Relaxed structures from a DFT study of an O vacancy near the interface of HfO2/SiO2 on Si(001)

They can include metastable forms and reference structures, such as a clean host or a free molecule. Learned potentials proposed many of the starting structures, and made any amorphous part.

A periodic cell (H4Hf33O129Si122, charge +2), relaxed in r2SCAN:
288
Lattice="10.8885 0 0 0 10.8885 0 1.0762 -0.3654 37.9438" pbc="T T T"
O 2.925 2.82 0.153
O 8.32 8.109 0.171
Si 9.483 9.245 0.24
Si 2.003 7.028 0.352
Si 4.109 9.384 0.419
Si 1.637 1.788 0.464
Si 7.548 1.782 0.546
Si 7.195 6.974 0.471
Si 9.187 3.594 0.609
Si 3.982 3.75 0.954
Si 0.252 8.136 1.54
Si 2.843 0.065 1.618
Si 8.507 0.004 1.697
Si 5.641 8.205 1.742
Si 5.811 2.703 1.832
Si 8.301 5.399 1.797
Si 0.106 2.795 1.876
Si 2.939 5.546 1.913
Si 9.771 6.815 3.009
Si 1.522 9.549 3.002
Si 7.032 9.594 3.048
Si 4.229 1.368 3.056
Si 9.777 1.308 3.196
Si 1.484 4.166 3.191
Si 6.974 4.159 3.248
Si 4.361 6.875 3.202
Si 5.646 0.033 4.432
Si 2.903 2.76 4.449
Si 2.905 8.244 4.429
Si 8.394 8.192 4.384
Si 0.247 -0.035 4.503
Si 8.376 2.723 4.49
Si 0.162 5.539 4.514
Si 5.64 5.502 4.59
Si 1.586 1.375 5.833
Si 6.989 1.387 5.818
Si 4.25 4.104 5.846
Si 9.726 4.11 5.844
Si 1.566 6.88 5.818
Si 7.062 6.868 5.844
Si 9.731 9.516 5.814
Si 4.278 9.573 5.815
Si 8.365 0.012 7.143
Si 2.944 0.042 7.207
Si 0.213 2.745 7.181
Si 5.637 2.75 7.173
Si 2.902 5.497 7.168
Si 8.381 5.474 7.212
Si 5.661 8.215 7.177
Si 11.088 8.187 7.194
Si 9.71 1.378 8.513
Si 1.562 4.138 8.528
Si 6.988 4.104 8.538
Si 4.288 6.831 8.526
Si 1.562 9.549 8.537
Si 7.026 9.571 8.537
Si 4.312 1.405 8.559
Si 9.743 6.832 8.57
Si 5.691 0.048 9.899
Si 11.05 -0.001 9.866
Si 8.339 2.726 9.884
Si 2.956 2.81 9.87
Si 5.64 5.469 9.897
Si 11.094 5.465 9.915
Si 2.943 8.2 9.889
Si 8.365 8.2 9.909
Si 1.562 1.401 11.1
Si 9.679 4.104 11.221
Si 1.579 6.839 11.248
Si 4.351 9.555 11.223
Si 7.021 1.378 11.319
Si 4.313 4.125 11.309
Si 6.987 6.839 11.251
Si 9.7 9.556 11.301
Si 2.966 0.105 12.427
Si 11.056 2.675 12.453
Si 2.958 5.534 12.633
Si 8.337 5.482 12.599
Si 11.105 8.192 12.609
Si 8.322 -0.02 12.727
Si 5.673 2.746 12.689
Si 5.676 8.205 12.656
Si 1.522 4.057 13.731
Si 1.668 9.626 13.768
Si 9.786 1.342 13.947
Si 4.277 1.324 13.96
Si 7.012 4.141 14.048
Si 9.729 6.832 13.96
Si 4.249 6.938 14.065
Si 6.993 9.503 14.185
Si 2.616 2.53 15.081
Si 10.938 5.201 15.099
Si 0.554 0.199 15.187
Si 8.729 2.988 15.2
Si 3.273 8.782 15.243
Si 5.843 5.782 15.324
Si 5.085 10.415 15.277
Si 8.229 7.864 15.479
O 1.561 1.407 15.636
O 9.845 4.099 15.702
O 7.049 6.782 15.786
H 0.85 5.829 16.172
O 3.055 3.362 16.405
O 8.163 2.201 16.513
O 11.187 10.248 16.576
H 5.361 -0.038 16.676
O 5.088 5.421 16.721
O 2.47 8.636 16.697
O 8.899 8.122 16.963
Si 1.269 9.355 17.544
O 6.453 3.561 17.894
Si 7.839 2.73 18.006
Si 2.579 3.398 17.951
O 10.012 5.919 17.97
O 1.05 3.978 18.066
Si 5.29 4.66 18.121
Si 9.772 7.507 18.194
O 11.208 8.248 18.245
O 2.682 1.905 18.541
O 9.203 3.481 18.509
O 3.806 4.228 18.647
Si 10.484 4.503 18.625
O 1.962 10.259 18.692
O 7.428 1.508 18.954
O 5.929 5.593 19.285
Si 2.069 0.772 19.494
O 8.98 7.723 19.626
O 0.571 1.301 19.864
O 6.674 10.063 19.951
Si 7.536 0.539 20.222
O 10.717 4.766 20.198
O 9.134 0.255 20.398
O 2.936 0.592 20.844
Si 6.371 5.186 20.788
Si 10.39 1.036 21.016
O 7.818 4.539 21.07
Si 9.181 7.984 21.214
Hf 5.995 8.79 21.265
O 5.279 4.141 21.417
O 6.36 6.652 21.508
O 7.089 1.198 21.623
O 3.248 5.751 21.643
O 10.344 8.956 21.572
Hf 9.707 4.465 21.79
O 10.02 2.414 21.873
O 4.149 8.227 21.897
O 7.836 8.56 22.04
O 2.829 3.146 22.144
O 9.317 6.579 22.081
O 1.543 7.697 22.117
Si 3.883 4.356 22.164
O 11.047 0.282 22.3
Si 3.002 7.175 22.346
O 5.395 10.264 22.537
Hf 3.129 1.031 22.747
O 11.278 4.819 23.115
Hf 0.686 9.231 23.087
Hf 7.564 6.619 23.308
O 2.577 9.956 23.261
Hf 6.568 0.84 23.491
O 4.89 1.951 23.538
O 1.578 1.815 23.713
O 3.837 4.581 23.83
O 6.455 4.988 23.814
Hf 10.423 1.538 23.905
O 8.846 4.853 23.936
O 8.398 1.974 23.988
O 3.325 7.187 24.025
O 5.867 7.591 24.043
Hf 1.833 3.831 24.123
Hf 4.433 9.172 24.073
O 11.446 7.826 24.626
Hf 10.417 6.028 24.692
O 10.628 10.607 24.708
O 8.713 7.44 24.769
O 6.211 10.131 24.851
O 3.706 0.339 25.028
Hf 7.497 3.596 24.985
Hf 5.026 5.911 24.966
O 10.978 3.078 25.22
O 1.363 5.475 25.436
O 6.558 1.66 25.514
Hf 4.523 2.208 25.651
O 2.695 3.015 25.866
O 5.576 4.003 25.941
Hf 2.137 7.317 25.961
O 3.697 8.769 25.985
O 6.689 6.263 26.322
O 3.74 6.026 26.487
O 8.603 9.756 26.485
O 9.783 5.983 26.584
Hf 10.516 10.417 26.744
Hf 6.827 10.626 26.695
O 1.441 0.783 26.849
Hf 8.291 7.571 26.75
O 1.264 9.125 26.828
Hf 3.012 10.478 26.842
O 7.985 3.746 26.887
O 9.922 1.449 27.005
Hf 0.922 2.726 27.08
O 4.65 0.924 27.326
O 6.483 8.817 27.528
Hf 6.499 4.911 27.88
O 1.903 6.892 28.031
O 9.975 7.94 27.986
O 7.251 1.109 28.153
O 10.384 3.894 28.192
Hf 8.857 2.488 28.321
O 2.218 3.796 28.286
Hf 3.363 5.486 28.449
O 4.877 3.678 28.486
O 8.033 6.148 28.54
Hf 9.968 5.86 28.701
O 5.208 6.395 28.826
O 2.766 9.687 28.8
Hf 0.838 8.516 28.932
O 10.603 10.324 28.87
Hf 5.559 1.837 29.108
O 0.945 1.84 29.404
O 7.297 3.457 29.379
Hf 5.745 8.338 29.35
O 5.346 10.466 29.618
O 3.716 1.49 29.928
Hf 2.361 2.997 30.147
O 11.056 6.974 30.103
O 9.271 1.854 30.238
O 2.861 5.164 30.349
O 7.368 8.237 30.333
Hf 3.534 10.326 30.474
Hf 10.886 0.483 30.555
O 9.559 4.642 30.745
O 4.373 8.46 30.87
O 1.03 9.394 30.867
O 5.888 2.386 31.167
Hf 7.981 3.225 31.327
O 2.043 0.853 31.706
O 1.088 3.693 31.661
Si 7.72 8.427 31.893
O 3.535 3.412 31.968
Si 10.603 4.503 31.958
O 7.051 4.876 32.036
Hf 11.181 7.892 32.096
O 9.188 7.889 32.163
O 9.895 0.091 32.283
O 2.413 7.26 32.28
O 7.457 9.968 32.301
Si 4.896 2.728 32.354
Hf 2.51 5.235 32.412
O 7.83 1.725 32.627
O 11.254 5.836 32.594
O 6.527 7.581 32.715
O 3.474 9.943 32.763
Si 8.416 0.254 32.906
O 4.751 5.941 32.908
Hf 4.123 7.946 32.939
Si 6.406 5.927 33.049
Si 2.784 0.468 33.082
O 9.789 3.597 33.073
O 4.301 1.351 33.299
O 5.477 3.354 33.749
O 11.23 8.718 33.911
O 1.964 0.722 34.416
O 2.463 5.187 34.388
O 8.232 0.078 34.54
O 7.225 5.832 34.461
Si 4.868 2.219 34.743
Si 9.953 3.441 34.724
O 3.475 7.598 34.802
O 11.462 2.836 35.095
O 8.726 2.537 35.246
O 9.296 7.459 35.225
O 9.647 4.91 35.299
Si 10.797 8.128 35.34
O 3.447 2.571 35.401
Si 2.489 6.437 35.416
Si 7.778 1.254 35.535
O 6.115 1.546 35.483
Si 1.896 1.944 35.497
Si 8.5 6.07 35.454
O 11.876 6.98 35.718
O 10.832 9.209 36.591
O 2.923 5.862 36.888
O 7.846 6.008 36.946
O 1.877 1.306 36.976
O 8.037 0.846 37.062
H 5.811 9.579 37.133
H 10.729 3.657 37.219
O 4.107 7.868 37.914

A periodic cell (H4Hf33O129Si122, charge +2), relaxed in r2SCAN:
288
Lattice="10.8885 0 0 0 10.8885 0 1.0762 -0.3654 37.9438" pbc="T T T"
Si 4.042 3.807 0.009
O 2.833 2.701 0.164
O 8.337 8.111 0.218
Si 9.478 9.267 0.222
Si 2.034 7.034 0.318
Si 1.568 1.708 0.377
Si 4.127 9.39 0.368
Si 7.541 1.795 0.524
Si 7.218 6.965 0.465
Si 9.212 3.583 0.564
Si 0.269 8.136 1.519
Si 2.837 0.041 1.587
Si 5.671 2.797 1.561
Si 3.092 5.415 1.617
Si 8.504 0.019 1.702
Si 5.65 8.199 1.72
Si 0.107 2.759 1.846
Si 8.334 5.376 1.778
Si 4.29 1.388 2.905
Si 1.608 4.151 2.996
Si 9.809 6.789 2.958
Si 1.546 9.521 2.965
Si 7.055 9.569 3.013
Si 6.925 4.09 3.1
Si 4.354 6.779 3.061
Si 9.795 1.29 3.177
Si 5.645 0.037 4.347
Si 2.954 2.733 4.345
Si 8.351 2.705 4.419
Si 0.249 5.476 4.399
Si 2.93 8.17 4.355
Si 8.425 8.159 4.351
Si 5.656 5.457 4.497
Si 0.275 10.826 4.476
Si 9.755 4.087 5.732
Si 4.304 9.538 5.716
Si 1.626 1.367 5.753
Si 6.992 1.357 5.756
Si 4.269 4.075 5.769
Si 1.587 6.832 5.75
Si 7.07 6.824 5.766
Si 9.753 9.49 5.772
Si 2.969 0.008 7.138
Si 8.375 -0.011 7.103
Si 0.229 2.722 7.113
Si 5.65 2.725 7.128
Si 8.411 5.442 7.141
Si 2.927 5.461 7.122
Si 0.222 8.148 7.149
Si 5.677 8.185 7.115
Si 4.326 1.371 8.503
Si 9.73 1.356 8.455
Si 1.574 4.106 8.473
Si 7.017 4.077 8.476
Si 4.311 6.805 8.469
Si 9.755 6.8 8.516
Si 1.587 9.522 8.475
Si 7.039 9.536 8.484
Si 11.07 -0.029 9.823
Si 2.965 2.774 9.835
Si 5.705 0.017 9.865
Si 8.361 2.7 9.852
Si 5.664 5.441 9.858
Si 11.11 5.436 9.88
Si 2.965 8.175 9.852
Si 8.379 8.167 9.876
Si 1.573 1.369 11.067
Si 9.696 4.081 11.189
Si 1.597 6.816 11.205
Si 7 6.809 11.22
Si 4.368 9.526 11.19
Si 7.037 1.351 11.28
Si 4.33 4.098 11.264
Si 9.717 9.53 11.257
Si 2.977 0.078 12.419
Si 11.073 2.648 12.446
Si 2.975 5.51 12.608
Si 8.35 5.45 12.596
Si 5.692 8.176 12.645
Si 11.119 8.163 12.585
Si 8.338 -0.049 12.701
Si 5.688 2.723 12.667
Si 1.537 4.043 13.71
Si 1.678 9.592 13.748
Si 4.29 1.308 13.941
Si 9.793 1.313 13.925
Si 9.746 6.808 13.939
Si 7.019 4.11 14.041
Si 4.254 6.92 14.048
Si 7.011 9.478 14.163
Si 2.628 2.524 15.089
Si 10.954 5.178 15.101
Si 0.564 0.171 15.187
Si 8.737 2.948 15.222
Si 5.847 5.761 15.34
Si 3.282 8.774 15.252
Si 5.11 10.406 15.264
Si 8.258 7.841 15.488
O 1.57 1.386 15.591
O 9.858 4.07 15.664
O 7.071 6.757 15.744
H 0.862 5.805 16.175
O 3.044 3.344 16.413
O 8.191 2.164 16.533
O 11.208 10.231 16.569
H 5.399 -0.047 16.658
O 5.093 5.435 16.733
O 2.492 8.649 16.7
O 8.921 8.098 16.958
Si 1.288 9.357 17.573
O 6.482 3.577 17.82
Si 7.85 2.727 18.03
Si 2.583 3.387 17.979
O 10.029 5.912 17.97
O 1.062 3.987 18.077
Si 5.316 4.655 18.137
Si 9.787 7.497 18.22
O 11.228 8.234 18.232
O 9.221 3.48 18.492
O 2.671 1.892 18.553
O 3.831 4.208 18.638
Si 10.496 4.504 18.666
O 1.969 10.269 18.706
O 7.396 1.541 18.994
O 5.962 5.568 19.296
Si 2.07 0.774 19.548
O 8.998 7.74 19.631
O 0.568 1.294 19.894
O 6.656 10.09 19.987
O 10.718 4.771 20.224
Si 7.52 0.563 20.272
O 9.124 0.293 20.404
Si 6.39 5.204 20.825
O 2.942 0.602 20.883
Si 10.38 1.054 21.056
O 7.833 4.542 21.079
Si 9.196 8.01 21.232
Hf 5.991 8.828 21.337
O 5.282 4.174 21.443
O 6.386 6.684 21.507
O 10.375 8.972 21.558
O 7.085 1.218 21.67
O 3.251 5.774 21.666
Hf 9.713 4.484 21.85
O 10.024 2.441 21.893
O 4.139 8.249 21.869
O 9.319 6.601 22.083
O 7.861 8.597 22.057
O 2.853 3.158 22.174
Si 3.887 4.384 22.203
O 1.544 7.713 22.151
O 11.018 0.296 22.339
Si 3.009 7.203 22.37
O 5.375 10.308 22.591
Hf 3.154 1.056 22.808
Hf 0.686 9.25 23.121
O 11.291 4.834 23.151
Hf 7.579 6.665 23.342
O 2.574 9.975 23.291
Hf 6.574 0.87 23.56
O 4.904 1.986 23.603
O 1.583 1.83 23.735
O 6.467 5.036 23.823
O 3.835 4.623 23.858
O 8.857 4.885 23.949
Hf 10.428 1.558 23.963
O 8.403 2.009 24.015
O 3.342 7.231 24.047
O 5.874 7.645 24.032
Hf 4.426 9.218 24.139
Hf 1.842 3.845 24.182
Hf 10.426 6.052 24.74
O 11.457 7.847 24.659
O 10.628 10.622 24.739
O 8.726 7.475 24.793
O 6.208 10.168 24.907
Hf 7.499 3.631 25.02
Hf 5.034 5.949 24.985
O 3.707 0.361 25.06
O 10.993 3.092 25.263
O 1.373 5.499 25.474
O 6.579 1.692 25.565
Hf 4.539 2.225 25.741
O 2.709 3.03 25.908
O 5.583 4.037 25.934
Hf 2.147 7.337 26.011
O 3.706 8.792 26.036
O 6.69 6.295 26.326
O 3.752 6.043 26.511
O 8.592 9.79 26.53
O 9.779 6.01 26.613
Hf 6.809 -0.225 26.773
Hf 8.288 7.608 26.787
Hf 10.511 10.442 26.79
O 1.444 0.796 26.859
O 7.985 3.775 26.918
O 1.268 9.138 26.87
Hf 3.01 10.496 26.904
O 9.914 1.474 27.044
Hf 0.927 2.735 27.16
O 4.68 0.907 27.366
O 6.489 8.829 27.565
Hf 6.495 4.934 27.891
O 9.964 7.961 28.023
O 1.927 6.914 28.073
O 7.254 1.148 28.211
O 10.379 3.929 28.214
O 2.231 3.801 28.333
Hf 8.863 2.513 28.384
O 4.895 3.672 28.452
Hf 3.363 5.486 28.487
O 8.012 6.185 28.552
Hf 9.944 5.873 28.746
O 5.209 6.4 28.851
O 2.762 9.729 28.861
O 10.609 10.352 28.88
Hf 0.826 8.533 28.971
Hf 5.589 1.899 29.222
O 0.919 1.881 29.365
O 7.276 3.479 29.42
Hf 5.754 8.338 29.387
O 5.393 10.489 29.667
O 3.726 1.519 29.924
O 11.053 6.962 30.122
Hf 2.353 2.98 30.211
O 9.264 1.898 30.287
O 2.91 5.123 30.388
O 7.366 8.209 30.375
Hf 3.586 10.371 30.514
Hf 10.887 0.509 30.585
O 9.515 4.684 30.748
O 4.388 8.476 30.894
O 0.927 9.385 30.885
O 5.832 2.536 31.286
Hf 7.91 3.262 31.395
O 1.943 0.884 31.622
O 1.043 3.715 31.652
Si 7.696 8.427 31.938
Si 10.562 4.526 31.954
O 3.488 3.403 32.114
O 7.069 4.944 32.106
Hf 11.147 7.885 32.113
O 9.157 7.874 32.221
O 9.871 0.106 32.287
O 2.376 7.236 32.261
O 7.441 9.978 32.303
Hf 2.494 5.207 32.44
Si 4.821 2.635 32.569
O 11.214 5.837 32.626
O 7.802 1.736 32.656
O 3.22 9.867 32.707
O 6.491 7.614 32.771
Si 8.393 0.265 32.911
Hf 4.043 7.975 32.94
Si 2.748 0.501 33.001
O 4.254 1.158 32.966
O 4.711 5.965 32.956
O 9.755 3.609 33.07
Si 6.357 5.964 33.096
O 5.412 3.344 33.936
O 11.199 8.722 33.928
O 1.913 0.79 34.325
O 2.405 5.208 34.415
O 8.235 0.076 34.543
O 7.154 5.857 34.53
Si 9.967 3.458 34.714
O 3.395 7.641 34.82
O 11.483 2.899 35.09
O 8.784 2.533 35.284
O 9.624 4.928 35.288
O 9.244 7.483 35.267
Si 10.75 8.143 35.343
Si 1.918 1.965 35.439
O 3.448 2.567 35.401
Si 2.422 6.471 35.408
Si 5.081 2.824 35.469
Si 8.473 6.073 35.454
Si 7.818 1.254 35.552
O 6.209 1.623 35.612
O 11.812 6.997 35.769
O 10.795 9.239 36.591
O 1.807 1.255 36.907
O 2.878 5.881 36.873
O 8.195 0.754 37.045
O 7.852 5.985 36.972
H 5.852 9.6 37.108
H 10.806 3.67 37.205
O 4.125 7.881 37.866

A periodic cell (H4Hf33O129Si122, charge +1, net moment 1 μB), relaxed in r2SCAN:
288
Lattice="10.8885 0 0 0 10.8885 0 1.0762 -0.3654 37.9438" pbc="T T T"
O 2.915 2.799 0.1
O 8.322 8.11 0.162
Si 9.474 9.259 0.256
Si 2.018 7.03 0.384
Si 4.103 9.39 0.43
Si 1.659 1.803 0.462
Si 4.095 3.883 0.531
Si 7.196 6.979 0.482
Si 7.488 1.812 0.597
Si 9.175 3.581 0.62
Si 0.249 8.139 1.543
Si 2.845 0.072 1.629
Si 8.487 0.018 1.699
Si 5.637 8.201 1.748
Si 5.702 2.747 1.802
Si 8.297 5.395 1.799
Si 2.999 5.486 1.828
Si 0.116 2.796 1.871
Si 9.777 6.802 3.007
Si 1.529 9.545 3
Si 4.264 1.354 3.053
Si 1.531 4.176 3.142
Si 7.038 9.58 3.053
Si 9.786 1.304 3.187
Si 6.954 4.13 3.22
Si 4.348 6.839 3.171
Si 5.638 0.01 4.427
Si 2.919 2.748 4.417
Si 2.911 8.221 4.412
Si 8.402 8.177 4.381
Si 0.252 -0.041 4.498
Si 8.372 2.715 4.469
Si 0.186 5.512 4.486
Si 5.645 5.489 4.57
Si 1.597 1.376 5.814
Si 6.988 1.372 5.801
Si 4.251 4.094 5.828
Si 9.732 4.1 5.82
Si 1.566 6.866 5.802
Si 7.061 6.854 5.833
Si 4.285 9.547 5.808
Si 9.734 9.509 5.807
Si 8.365 0.006 7.132
Si 2.948 0.03 7.188
Si 0.216 2.736 7.165
Si 5.639 2.74 7.156
Si 2.907 5.486 7.154
Si 8.386 5.461 7.194
Si 0.204 8.176 7.183
Si 5.662 8.196 7.172
Si 4.315 1.393 8.544
Si 9.715 1.368 8.501
Si 1.565 4.127 8.515
Si 6.993 4.093 8.523
Si 4.292 6.814 8.519
Si 1.567 9.539 8.524
Si 7.029 9.56 8.526
Si 9.744 6.821 8.557
Si 5.693 0.037 9.887
Si 11.054 -0.012 9.854
Si 8.343 2.716 9.872
Si 2.958 2.797 9.858
Si 5.644 5.452 9.888
Si 11.097 5.455 9.903
Si 2.948 8.189 9.878
Si 8.368 8.189 9.898
Si 1.564 1.391 11.091
Si 9.682 4.094 11.21
Si 1.582 6.83 11.239
Si 6.988 6.828 11.241
Si 4.352 9.546 11.214
Si 7.025 1.368 11.308
Si 4.315 4.112 11.299
Si 9.704 9.546 11.291
Si 2.967 0.095 12.42
Si 11.059 2.665 12.445
Si 2.961 5.523 12.624
Si 8.34 5.473 12.59
Si 5.678 8.194 12.647
Si 11.108 8.183 12.601
Si 8.326 -0.029 12.717
Si 5.676 2.735 12.68
Si 1.524 4.048 13.726
Si 1.669 9.617 13.765
Si 9.787 1.334 13.941
Si 4.28 1.315 13.953
Si 7.014 4.132 14.041
Si 9.731 6.823 13.953
Si 4.251 6.928 14.059
Si 6.995 9.493 14.176
Si 2.619 2.521 15.075
Si 10.939 5.191 15.091
Si 0.557 0.194 15.182
Si 8.732 2.982 15.193
Si 3.276 8.775 15.237
Si 5.847 5.775 15.317
Si 5.088 10.405 15.268
Si 8.231 7.855 15.471
O 1.565 1.399 15.64
O 9.847 4.091 15.706
O 7.052 6.772 15.79
H 0.846 5.818 16.17
O 3.058 3.349 16.406
O 8.166 2.199 16.515
O 11.19 10.248 16.579
H 5.362 -0.051 16.67
O 5.096 5.412 16.72
O 2.478 8.636 16.701
O 8.9 8.115 16.961
Si 1.273 9.353 17.541
Si 2.584 3.391 17.949
O 6.46 3.558 17.911
Si 7.846 2.726 18.006
O 10.014 5.916 17.981
O 1.056 3.975 18.074
Si 5.294 4.657 18.12
Si 9.775 7.507 18.19
O 11.212 8.246 18.246
O 9.209 3.475 18.517
O 2.682 1.902 18.552
O 3.81 4.221 18.647
Si 10.489 4.499 18.627
O 1.961 10.254 18.7
O 7.44 1.503 18.957
O 5.926 5.591 19.29
Si 2.067 0.767 19.499
O 8.986 7.728 19.628
O 0.569 1.296 19.874
O 6.673 10.066 19.96
Si 7.536 0.541 20.23
O 10.719 4.759 20.203
O 9.132 0.252 20.417
Si 6.371 5.186 20.791
O 2.931 0.591 20.854
Si 10.39 1.036 21.027
O 7.817 4.539 21.077
Si 9.184 7.985 21.215
Hf 5.995 8.791 21.272
O 5.278 4.144 21.426
O 6.36 6.652 21.512
O 7.084 1.204 21.628
O 10.344 8.956 21.583
O 3.248 5.754 21.651
Hf 9.708 4.466 21.794
O 10.021 2.415 21.883
O 4.147 8.23 21.899
O 7.838 8.56 22.043
O 9.317 6.58 22.082
O 1.543 7.699 22.126
O 2.829 3.148 22.153
Si 3.882 4.359 22.173
O 11.047 0.283 22.312
Si 3.003 7.179 22.354
O 5.397 10.265 22.545
Hf 3.128 1.033 22.756
O 11.277 4.819 23.124
Hf 0.685 9.233 23.098
Hf 7.566 6.621 23.313
O 2.577 9.957 23.269
Hf 6.568 0.844 23.499
O 4.89 1.953 23.545
O 1.578 1.817 23.721
O 3.836 4.586 23.838
O 6.455 4.992 23.819
Hf 10.423 1.54 23.919
O 8.846 4.856 23.943
O 8.398 1.977 23.995
O 3.327 7.192 24.031
O 5.869 7.596 24.046
Hf 1.833 3.833 24.135
Hf 4.434 9.176 24.082
O 11.445 7.827 24.634
Hf 10.416 6.03 24.703
O 10.626 10.608 24.719
O 8.712 7.443 24.775
O 6.21 10.138 24.86
O 3.705 0.343 25.034
Hf 7.496 3.6 24.995
Hf 5.028 5.915 24.975
O 10.98 3.079 25.232
O 1.365 5.478 25.443
O 6.559 1.665 25.52
Hf 4.524 2.21 25.663
O 2.697 3.016 25.875
O 5.575 4.007 25.945
Hf 2.138 7.32 25.972
O 3.698 8.773 25.992
O 6.69 6.267 26.328
O 3.741 6.03 26.492
O 8.599 9.762 26.494
O 9.784 5.989 26.592
Hf 6.823 -0.257 26.708
Hf 8.291 7.576 26.76
O 1.264 9.128 26.834
Hf 10.514 10.419 26.76
O 1.441 0.785 26.853
O 7.985 3.752 26.893
Hf 3.011 10.48 26.853
O 9.921 1.452 27.016
Hf 0.924 2.728 27.099
O 4.654 0.924 27.331
O 6.479 8.822 27.535
Hf 6.501 4.916 27.891
O 1.909 6.9 28.038
O 9.975 7.95 27.99
O 7.252 1.117 28.161
O 10.385 3.902 28.197
Hf 8.859 2.494 28.337
O 2.222 3.8 28.292
O 4.882 3.682 28.488
Hf 3.366 5.49 28.462
O 8.033 6.159 28.546
Hf 9.968 5.866 28.717
O 5.212 6.399 28.832
O 2.766 9.694 28.806
Hf 0.84 8.521 28.944
O 10.605 10.331 28.88
Hf 5.562 1.844 29.127
O 0.945 1.849 29.399
O 7.299 3.464 29.388
Hf 5.742 8.346 29.363
O 5.349 10.478 29.627
O 3.713 1.499 29.926
O 11.06 6.979 30.104
O 9.278 1.865 30.245
Hf 2.359 3.005 30.16
O 7.367 8.25 30.339
O 2.859 5.168 30.353
Hf 3.534 10.335 30.485
Hf 10.893 0.492 30.57
O 9.561 4.656 30.743
O 4.367 8.467 30.868
O 1.03 9.401 30.874
O 5.881 2.4 31.178
Hf 7.98 3.236 31.347
O 2.043 0.867 31.703
O 1.082 3.7 31.667
Si 7.72 8.431 31.903
O 3.535 3.422 31.972
Si 10.599 4.513 31.964
O 7.043 4.886 32.037
Hf 11.183 7.902 32.119
O 9.189 7.887 32.156
O 9.894 0.099 32.285
O 2.412 7.268 32.282
O 7.462 9.97 32.316
Si 4.891 2.732 32.374
Hf 2.51 5.242 32.432
O 7.825 1.723 32.618
O 11.253 5.844 32.597
O 6.523 7.588 32.716
O 3.469 9.956 32.754
Si 8.417 0.26 32.923
O 4.746 5.952 32.911
Hf 4.117 7.956 32.958
Si 2.783 0.484 33.087
O 9.771 3.607 33.067
Si 6.402 5.933 33.059
O 4.296 1.361 33.302
O 5.471 3.366 33.762
O 11.214 8.741 33.913
O 1.949 0.724 34.41
O 2.462 5.207 34.394
O 7.223 5.84 34.461
O 8.238 0.093 34.551
Si 9.938 3.447 34.732
Si 4.86 2.241 34.773
O 3.465 7.612 34.801
O 11.445 2.832 35.081
O 8.698 2.555 35.23
O 9.285 7.473 35.209
O 9.646 4.925 35.286
O 3.417 2.587 35.377
Si 2.478 6.452 35.437
Si 10.781 8.147 35.351
O 6.104 1.528 35.472
Si 1.877 1.939 35.509
Si 8.497 6.081 35.464
Si 7.771 1.263 35.559
O 11.86 6.992 35.694
O 10.823 9.22 36.596
O 2.901 5.886 36.899
O 7.851 6.021 36.947
O 1.865 1.293 36.975
O 8.038 0.867 37.077
H 5.815 9.589 37.149
H 10.708 3.631 37.22
O 4.1 7.883 37.898
